Tetragonal Sc2PCl3 from first principles

The formula and the starting structure were drawn at random, so another structure may well be more stable.

How was it computed?
PBEsol: plane-wave DFT (Quantum ESPRESSO), gave the structure
PET-MAD-S 1.6: machine-learned potential, relaxed for itself
revPBE: plane-wave DFT (VASP), relaxed for itself

Computing times, on virtual CPUs of a shared server
Method | k-points | One run
PBEsol (Quantum ESPRESSO) | 7×7×8 | 1.8 min on 4 CPUs
revPBE (VASP) | 7×7×8 | not given
r2SCAN (Quantum ESPRESSO) | 7×7×8 | 5.1 min on 2 CPUs
PET-MAD-S 1.6 | n/a | under 1 s on 1 CPU
One run is the wall time to compute the 6-atom cell from scratch, at fixed geometry with those k-points, plus any analysis of its bands, orbitals and charges, which differs between methods.

The density of states is a broadened average over interpolated bands, and can be 20% or more from the value at the Fermi level itself. The formation energy's elemental references include orthorhombic P. The k-mesh alone can make changes of about 3% in the density of states, so its trend here is hardly resolved.

Where are the atoms?
{"space_group": "P4/mmm (No. 123)", "abc_angstrom": [5.154, 5.154, 4.937], "angles": [90, 90, 90], "sites": [["P", "1c", 0.5, 0.5, 0], ["Cl", "2e", 0, 0.5, 0.5], ["Cl", "1a", 0, 0, 0], ["Sc", "2f", 0, 0.5, 0]]}

What is known of its stability?
At 0 K, PBEsol in the program VASP finds no imaginary vibration at the zone centre.

What does the calculation predict?
Formation energy (eV/atom): PBEsol gives −1.668, PET-MAD-S 1.6 gives −1.911, revPBE gives −1.506
Volume per atom (Å³): PBEsol gives 21.86, PET-MAD-S 1.6 gives 22.87, revPBE gives 23.63
Bulk modulus (GPa): PET-MAD-S 1.6 gives 67
Density of states at E_F (states/eV per atom): PBEsol gives 0.31, revPBE gives 0.34
Shear modulus (GPa): PET-MAD-S 1.6 gives 43
Highest phonon at Γ (cm⁻¹): PET-MAD-S 1.6 gives 280

It has no band gap in PBEsol, and the states at the Fermi level are mainly P p and Sc d.